Relaxed structures: Fm-3m Ba2MgWO6(110) on R3c BiFeO3(11-20)

1 cell of Ba2MgWO6(110) on 1 of BiFeO3(11-20), with [1-10] along [1-10-1]; the film is strained by −1.9% and −2.7% in the plane and +1.5% along its normal. The learned potential PET-MAD placed the film on the substrate, for up to three pairs of terminations. DFT then relaxed up to 6 Å on each side of the interface, with the rest of the substrate held and the rest of the film rigid, and the same atoms of each slab alone.

The interface (14 Ba, 14 Bi, 14 Fe, 7 Mg, 84 O and 7 W atoms), relaxed in r2SCAN+rVV10:
140
Lattice="5.5861 0 0 0.056 7.88 0 0 0 53.76" pbc="T T F"
O 1.522 2.334 7.255
O 3.666 6.381 7.413
O 0.535 4.787 7.73
Bi 2.455 4.112 8.102
Fe 5.257 6.23 8.316
Bi 2.62 0.006 8.544
O 0.269 0.144 8.535
Fe 0.297 2.053 8.541
O 4.515 2.692 9.58
O 2.014 6.145 9.679
O 1.663 2.656 9.905
O 4.798 6.052 10.143
O 3.372 0.372 10.781
Fe 3.112 2.246 11.132
Bi 0.065 3.957 11.159
Fe 3.115 6.069 11.186
Bi 0.062 7.845 11.199
O 3.373 4.194 11.549
O 4.91 2.113 12.28
O 1.757 6.564 12.481
O 4.549 6.59 12.663
O 2.11 2.106 12.81
O 0.609 4.245 13.55
Bi 2.832 0.027 13.934
Fe 0.333 2.194 13.934
Bi 2.86 3.967 13.934
Fe 0.361 6.134 13.934
O 0.581 0.304 14.318
O 2.138 6.046 15.058
O 4.521 2.65 15.205
O 1.728 2.65 15.442
O 4.931 6.046 15.589
O 3.374 0.304 16.329
Bi 0.039 0.027 16.713
Fe 3.126 2.194 16.713
Bi 0.067 3.967 16.713
Fe 3.154 6.134 16.713
O 3.402 4.245 17.097
O 4.903 2.106 17.837
O 1.756 6.59 17.984
O 4.549 6.59 18.221
O 2.11 2.106 18.368
O 0.609 4.245 19.108
Bi 2.832 0.027 19.492
Fe 0.333 2.194 19.492
Bi 2.86 3.967 19.492
Fe 0.361 6.134 19.492
O 0.581 0.304 19.876
O 2.138 6.046 20.616
O 4.52 2.663 20.741
O 1.724 2.653 20.984
O 4.916 6.021 21.125
O 3.376 0.294 21.875
Fe 3.149 2.202 22.202
Bi 0.009 0.013 22.258
Bi 0.053 3.973 22.28
Fe 3.145 6.077 22.273
O 3.416 4.204 22.65
O 4.919 2.088 23.313
O 1.767 6.504 23.59
O 4.508 6.578 23.698
O 2.148 2.046 23.876
O 0.472 4.212 24.729
Bi 2.678 0.086 24.95
Fe 0.209 6.123 25.016
Fe 0.178 2.176 25.053
Bi 2.81 3.746 25.149
O 0.504 0.257 25.209
O 4.318 2.357 26.258
O 1.611 2.434 26.445
O 1.783 6.097 26.445
O 4.497 6.119 26.552
O 2.995 0.182 27.816
Ba 0.207 0.308 27.847
Mg 3.024 2.211 27.892
Ba 0.238 4.157 27.873
W 3.078 6.153 27.885
O 3.067 4.263 27.951
O 1.7 6.189 29.213
O 4.396 6.204 29.265
O 1.593 2.201 29.427
O 4.478 2.202 29.392
Ba 3.012 0.237 30.779
O 0.223 0.313 30.793
W 0.234 2.217 30.778
O 0.238 4.131 30.753
Ba 3.034 4.205 30.777
Mg 0.26 6.166 30.768
O 4.46 2.23 32.142
O 1.572 2.228 32.158
O 1.699 6.164 32.299
O 4.4 6.159 32.299
O 3.005 0.18 33.676
Ba 0.213 0.261 33.675
Mg 3.022 2.22 33.675
Ba 0.245 4.18 33.675
O 3.039 4.261 33.674
W 3.05 6.161 33.675
O 1.7 6.163 35.052
O 4.4 6.157 35.052
O 1.579 2.219 35.197
O 4.465 2.224 35.197
Ba 3.01 0.24 36.574
O 0.218 0.321 36.572
W 0.229 2.221 36.574
O 0.24 4.12 36.575
Ba 3.034 4.201 36.573
Mg 0.257 6.16 36.574
O 1.579 2.217 37.95
O 4.465 2.223 37.95
O 1.699 6.164 38.096
O 4.4 6.159 38.096
O 3.005 0.18 39.473
Ba 0.213 0.261 39.472
Mg 3.022 2.22 39.472
Ba 0.245 4.18 39.472
O 3.039 4.261 39.471
W 3.05 6.161 39.472
O 1.7 6.163 40.849
O 4.4 6.157 40.849
O 1.579 2.219 40.994
O 4.465 2.224 40.994
W 0.229 2.221 42.336
Ba 3.008 0.167 42.404
O 0.216 0.318 42.36
O 0.239 4.123 42.365
Ba 3.037 4.275 42.406
Mg 0.257 6.161 42.403
O 1.533 2.216 43.766
O 4.509 2.221 43.764
O 1.704 6.163 43.901
O 4.395 6.16 43.9
Mg 3.021 2.221 44.971
Ba 0.208 0.118 45.262
O 3.003 0.271 45.339
O 3.037 4.171 45.336
Ba 0.25 4.325 45.264
W 3.049 6.162 45.467
O 1.644 6.167 46.572
O 4.454 6.154 46.572

The strained slab of Fm-3m Ba2MgWO6(110) alone (14 Ba, 7 Mg, 42 O and 7 W atoms), relaxed in r2SCAN+rVV10:
70
Lattice="5.5861 0 0 0.056 7.88 0 0 0 33.6" pbc="T T F"
O 4.443 6.15 6.787
O 1.643 6.162 6.787
W 3.043 6.156 7.892
O 2.998 0.267 8.034
O 3.033 4.165 8.034
Ba 0.201 0.123 8.107
Ba 0.243 4.309 8.106
Mg 3.015 2.216 8.409
O 1.695 6.157 9.467
O 4.391 6.155 9.467
O 1.528 2.214 9.603
O 4.503 2.218 9.603
Ba 3.002 0.155 10.957
O 0.211 0.312 11.006
W 0.222 2.216 11.036
O 0.233 4.119 11.007
Ba 3.029 4.277 10.957
Mg 0.25 6.156 10.965
O 1.579 2.212 12.364
O 4.452 2.219 12.364
O 1.693 6.159 12.527
O 4.394 6.154 12.527
O 2.999 0.176 13.905
Ba 0.207 0.256 13.903
Mg 3.016 2.216 13.903
Ba 0.238 4.175 13.903
O 3.032 4.256 13.902
W 3.044 6.156 13.903
O 1.693 6.158 15.28
O 4.394 6.153 15.28
O 1.573 2.214 15.425
O 4.458 2.219 15.425
Ba 3.003 0.235 16.802
O 0.211 0.316 16.8
W 0.223 2.216 16.802
O 0.234 4.116 16.803
Ba 3.028 4.196 16.801
Mg 0.251 6.155 16.802
O 1.573 2.213 18.178
O 4.458 2.218 18.178
O 1.693 6.159 18.324
O 4.394 6.154 18.323
O 2.999 0.176 19.701
Ba 0.207 0.256 19.7
Mg 3.016 2.216 19.7
Ba 0.238 4.175 19.7
O 3.032 4.256 19.699
W 3.044 6.156 19.7
O 1.693 6.158 21.077
O 4.394 6.153 21.077
O 1.573 2.214 21.222
O 4.458 2.219 21.222
Ba 3.002 0.163 22.632
O 0.21 0.313 22.588
W 0.223 2.217 22.564
O 0.233 4.118 22.593
Ba 3.03 4.27 22.634
Mg 0.25 6.156 22.631
O 1.526 2.211 23.994
O 4.502 2.216 23.992
O 1.697 6.158 24.129
O 4.389 6.156 24.128
Mg 3.015 2.216 25.199
Ba 0.201 0.113 25.49
Ba 0.243 4.321 25.492
O 2.997 0.266 25.567
O 3.03 4.166 25.564
W 3.042 6.157 25.695
O 4.447 6.149 26.799
O 1.638 6.162 26.8

The interface (14 Ba, 14 Bi, 14 Fe, 7 Mg, 84 O and 7 W atoms), relaxed in r2SCAN+rVV10:
140
Lattice="5.5861 0 0 0.056 7.88 0 0 0 53.76" pbc="T T F"
O 4.912 6.392 7.223
O 4.063 2.025 7.392
O 0.681 3.94 7.867
Bi 3.659 0.005 8.106
Bi 2.898 3.822 8.338
Fe 0.043 2.312 8.535
Fe 0.363 5.732 8.539
O 0.051 0.487 8.878
O 2.006 5.811 9.47
O 1.801 2.571 9.754
O 4.423 2.894 9.869
O 4.821 5.988 10.083
O 3.378 0.286 10.764
Fe 3.048 6.154 11.097
Bi 5.575 0.065 11.205
Fe 3.067 2.179 11.163
Bi 5.564 4.093 11.338
O 3.353 4.306 11.665
O 4.871 2.115 12.347
O 1.758 6.572 12.464
O 4.549 6.59 12.69
O 2.11 2.106 12.837
O 0.609 4.245 13.578
Bi 2.832 0.027 13.961
Fe 0.333 2.194 13.961
Bi 2.86 3.967 13.961
Fe 0.361 6.134 13.961
O 0.581 0.304 14.345
O 2.138 6.046 15.086
O 4.521 2.65 15.232
O 1.728 2.65 15.469
O 4.931 6.046 15.616
O 3.374 0.304 16.357
Bi 0.039 0.027 16.74
Fe 3.126 2.194 16.74
Bi 0.067 3.967 16.74
Fe 3.154 6.134 16.74
O 3.402 4.245 17.124
O 4.903 2.106 17.865
O 1.756 6.59 18.011
O 4.549 6.59 18.248
O 2.11 2.106 18.395
O 0.609 4.245 19.136
Bi 2.832 0.027 19.519
Fe 0.333 2.194 19.519
Bi 2.86 3.967 19.519
Fe 0.361 6.134 19.519
O 0.581 0.304 19.903
O 2.138 6.046 20.644
O 4.545 2.635 20.841
O 1.723 2.684 20.977
O 4.963 6.049 21.197
O 3.277 0.284 21.924
Fe 3.056 2.155 22.266
Bi 0.065 3.97 22.287
Fe 3.031 6.161 22.316
Bi 5.637 7.809 22.367
O 3.401 4.278 22.613
O 1.502 6.356 23.427
O 4.618 2.293 23.605
O 1.924 2.311 23.804
O 4.362 6.505 23.77
Bi 3.432 3.84 24.849
O 0.097 4.229 24.931
Fe 0.493 2.158 25.023
O 0.155 0.316 25.119
Fe 0.468 6.162 25.068
Bi 3.402 7.711 25.351
O 1.876 6.246 26.334
O 4.356 2.337 26.461
O 4.557 6.286 26.481
O 1.673 2.332 26.629
Ba 0.327 4.315 27.821
Ba 0.334 0.256 27.886
O 3.117 0.368 27.873
W 3.092 2.293 27.952
O 3.119 4.169 28.01
Mg 3.146 6.171 27.961
O 4.487 2.241 29.245
O 1.781 2.236 29.322
O 1.687 6.21 29.434
O 4.572 6.211 29.468
O 0.301 0.225 30.826
Ba 3.099 0.297 30.823
Mg 0.322 2.257 30.807
Ba 3.131 4.218 30.831
O 0.34 4.288 30.796
W 0.346 6.197 30.814
O 1.705 6.189 32.183
O 4.594 6.192 32.199
O 1.765 2.26 32.339
O 4.466 2.255 32.339
Ba 0.31 0.276 33.716
O 3.104 0.356 33.714
W 3.115 2.257 33.716
Ba 0.334 4.237 33.716
O 3.127 4.157 33.717
Mg 3.143 6.196 33.716
O 1.765 2.259 35.092
O 4.465 2.253 35.093
O 1.701 6.195 35.238
O 4.586 6.2 35.238
O 0.305 0.217 36.616
Ba 3.099 0.297 36.614
Mg 0.322 2.256 36.614
Ba 3.131 4.216 36.615
O 0.339 4.296 36.613
W 0.35 6.197 36.614
O 1.7 6.194 37.991
O 4.586 6.199 37.991
O 1.765 2.26 38.136
O 4.466 2.255 38.136
Ba 0.31 0.276 39.513
O 3.104 0.356 39.511
W 3.115 2.257 39.513
Ba 0.334 4.237 39.513
O 3.127 4.157 39.514
Mg 3.143 6.196 39.513
O 1.765 2.259 40.889
O 4.465 2.253 40.89
O 1.701 6.195 41.035
O 4.586 6.2 41.035
O 0.305 0.219 42.406
Ba 3.102 0.371 42.446
Mg 0.322 2.257 42.443
Ba 3.13 4.144 42.445
O 0.338 4.294 42.401
W 0.35 6.197 42.376
O 1.654 6.192 43.806
O 4.63 6.197 43.805
O 1.769 2.259 43.942
O 4.461 2.257 43.941
Mg 3.142 6.197 45.011
Ba 0.315 0.421 45.304
Ba 0.329 4.094 45.302
O 3.102 0.267 45.377
O 3.124 4.247 45.379
W 3.114 2.258 45.507
O 4.519 2.25 46.612
O 1.709 2.263 46.612

The interface (14 Ba, 14 Bi, 14 Fe, 7 Mg, 84 O and 7 W atoms), relaxed in r2SCAN+rVV10:
140
Lattice="5.5861 0 0 0.056 7.88 0 0 0 53.76" pbc="T T F"
O 1.236 6.651 6.606
O 1.953 2.045 6.962
Bi 2.511 0.028 7.605
O 0.556 4.12 7.609
Bi 2.807 3.88 7.86
Fe 0.474 5.918 8.098
Fe 0.45 2.299 8.222
O 0.591 0.458 8.533
O 2.131 5.901 9.105
O 4.46 2.699 9.202
O 1.821 2.822 9.528
O 4.902 6.094 9.543
O 3.373 0.312 10.367
Bi 0.006 0.077 10.748
Fe 3.163 2.195 10.728
Fe 3.128 6.19 10.689
Bi 5.613 4.102 10.828
O 3.432 4.306 11.146
O 4.884 2.174 11.851
O 1.757 6.551 12.013
O 4.549 6.59 12.213
O 2.11 2.106 12.359
O 0.609 4.245 13.1
Bi 2.832 0.027 13.484
Fe 0.333 2.194 13.484
Bi 2.86 3.967 13.484
Fe 0.361 6.134 13.484
O 0.581 0.304 13.867
O 2.138 6.046 14.608
O 4.521 2.65 14.755
O 1.728 2.65 14.992
O 4.931 6.046 15.138
O 3.374 0.304 15.879
Bi 0.039 0.027 16.263
Fe 3.126 2.194 16.263
Bi 0.067 3.967 16.263
Fe 3.154 6.134 16.263
O 3.402 4.245 16.647
O 4.903 2.106 17.387
O 1.756 6.59 17.534
O 4.549 6.59 17.771
O 2.11 2.106 17.918
O 0.609 4.245 18.658
Bi 2.832 0.027 19.042
Fe 0.333 2.194 19.042
Bi 2.86 3.967 19.042
Fe 0.361 6.134 19.042
O 0.581 0.304 19.426
O 2.138 6.046 20.166
O 4.587 2.542 20.426
O 1.741 2.671 20.481
O 4.949 6.051 20.722
O 3.324 0.295 21.425
Bi 5.566 0.087 21.664
Fe 3.084 6.101 21.828
Fe 2.972 2.211 21.879
Bi 5.497 3.895 21.991
O 3.319 4.229 22.147
O 1.631 6.686 22.974
O 1.682 1.795 23.177
O 4.586 2.164 23.253
O 4.437 6.526 23.356
O 0.606 4.347 24.397
Bi 3.142 0.075 24.476
Fe 0.488 6.302 24.47
Fe 0.399 1.897 24.562
Bi 2.629 4.07 25.107
O 5.38 0.178 25.248
O 2.122 6.385 25.571
O 1.738 2.208 25.852
O 5.348 4.504 27.129
O 2.599 4.412 27.242
Ba 1.276 6.427 28.214
Ba 1.245 2.541 28.421
W 4.092 4.481 28.413
O 4.038 6.449 28.427
O 4.071 2.505 28.466
Mg 4.021 0.536 28.747
O 2.692 4.492 29.848
O 5.386 4.49 29.841
O 2.528 0.524 29.956
O 5.492 0.507 29.968
Mg 1.26 4.477 31.326
Ba 4.049 6.381 31.347
W 1.215 0.519 31.383
O 1.221 2.429 31.369
Ba 4.018 2.558 31.358
O 1.264 6.506 31.397
O 2.58 0.531 32.721
O 5.449 0.536 32.729
O 2.689 4.471 32.89
O 5.391 4.466 32.89
Mg 4.012 0.528 34.266
Ba 1.235 2.488 34.267
O 4.029 2.568 34.265
W 4.04 4.468 34.266
Ba 1.259 6.449 34.266
O 4.051 6.368 34.268
O 2.69 4.471 35.643
O 5.39 4.465 35.643
O 2.57 0.526 35.788
O 5.455 0.531 35.788
W 1.219 0.528 37.165
O 1.23 2.428 37.166
Ba 4.024 2.509 37.164
Mg 1.247 4.468 37.165
Ba 4.056 6.428 37.165
O 1.264 6.508 37.163
O 2.569 0.525 38.541
O 5.455 0.53 38.541
O 2.689 4.471 38.687
O 5.391 4.466 38.687
Mg 4.012 0.528 40.063
Ba 1.235 2.488 40.063
O 4.029 2.568 40.062
W 4.04 4.468 40.063
Ba 1.259 6.449 40.063
O 4.051 6.368 40.064
O 2.69 4.471 41.44
O 5.39 4.465 41.44
O 2.57 0.526 41.585
O 5.455 0.531 41.585
W 1.219 0.529 42.927
O 1.23 2.431 42.956
Ba 4.027 2.582 42.997
Mg 1.247 4.469 42.994
Ba 4.054 6.355 42.995
O 1.263 6.506 42.951
O 2.523 0.523 44.357
O 5.499 0.529 44.355
O 2.694 4.471 44.492
O 5.385 4.468 44.491
Mg 4.011 0.529 45.562
O 4.027 2.478 45.927
Ba 1.24 2.633 45.855
Ba 1.254 6.305 45.853
O 4.049 6.459 45.93
W 4.039 4.47 46.058
O 2.634 4.474 47.163
O 5.444 4.462 47.163
